Relaxed structures from a DFT study of gaseous Zn(MeCp)2; name: bis(methylcyclopentadienyl)zinc

They can include metastable forms and fragments. An ion may have rearranged or come apart. Learned potentials proposed many of the starting structures.

The neutral form of Zn(MeCp)2 (12 C, 14 H and 1 Zn atoms, singlet), relaxed in ωB97X-D3(BJ):
27
pbc="F F F"
Zn -0.814 0.477 -0.675
C 1.968 -1.109 -0.951
C 0.7 -1.627 -0.788
C 0.248 -2.632 0.235
C -0.166 -1.022 -1.817
C 0.729 -0.198 -2.651
C 1.988 -0.233 -2.095
H 2.822 -1.325 -0.304
H -0.003 -3.598 -0.237
H -0.651 -2.295 0.779
H 1.039 -2.818 0.978
H -1.013 -1.572 -2.245
H 0.421 0.35 -3.544
H 2.857 0.327 -2.446
C -0.184 2.182 0.594
C -0.477 1.119 1.502
C 0.497 0.46 2.44
C -1.856 0.801 1.352
C -2.421 1.66 0.361
C -1.384 2.522 -0.109
H 0.789 2.659 0.468
H 0.715 1.109 3.304
H 0.091 -0.487 2.825
H 1.449 0.238 1.934
H -2.388 0.025 1.904
H -3.462 1.673 0.037
H -1.492 3.315 -0.85

The cation of Zn(MeCp)2 (12 C, 14 H and 1 Zn atoms, charge +1, doublet), relaxed in ωB97X-D3(BJ):
27
pbc="F F F"
Zn -0.716 0.866 -0.192
C 1.491 -1.245 -1.578
C 0.047 -1.293 -1.559
C -0.775 -2.468 -1.181
C -0.445 -0.008 -2.025
C 0.729 0.727 -2.438
C 1.896 -0.036 -2.106
H 2.139 -2.047 -1.221
H -0.676 -3.238 -1.967
H -1.839 -2.218 -1.073
H -0.402 -2.926 -0.251
H -1.425 0.109 -2.502
H 0.724 1.701 -2.936
H 2.924 0.299 -2.247
C 0.346 1.88 1.435
C 0.029 0.559 1.881
C 1.005 -0.473 2.375
C -1.397 0.429 1.846
C -1.959 1.67 1.396
C -0.878 2.57 1.141
H 1.349 2.306 1.375
H 1.173 -0.349 3.456
H 0.628 -1.495 2.217
H 1.981 -0.378 1.876
H -1.962 -0.451 2.156
H -3.021 1.899 1.303
H -0.969 3.608 0.819

The anion of Zn(MeCp)2 (12 C, 14 H and 1 Zn atoms, charge -1, doublet), relaxed in ωB97X-D3(BJ):
27
pbc="F F F"
Zn -1.283 -0.637 0.393
C -0.227 -2.474 -1.896
C 0.427 -1.308 -1.448
C 0.874 -0.137 -2.283
C 0.69 -1.477 -0.046
C 0.192 -2.772 0.338
C -0.369 -3.37 -0.805
H -0.601 -2.637 -2.911
H 1.849 -0.331 -2.767
H 0.989 0.765 -1.661
H 0.149 0.092 -3.083
H 1.316 -0.82 0.563
H 0.255 -3.204 1.339
H -0.881 -4.336 -0.834
C -1.241 1.208 1.656
C -0.384 1.949 0.764
C -0.841 2.744 -0.431
C 0.927 1.815 1.234
C 0.915 1.027 2.425
C -0.406 0.667 2.7
H -2.323 1.348 1.731
H -1.48 3.597 -0.138
H 0.022 3.152 -0.983
H -1.425 2.13 -1.139
H 1.817 2.219 0.742
H 1.796 0.719 2.995
H -0.755 0.07 3.547
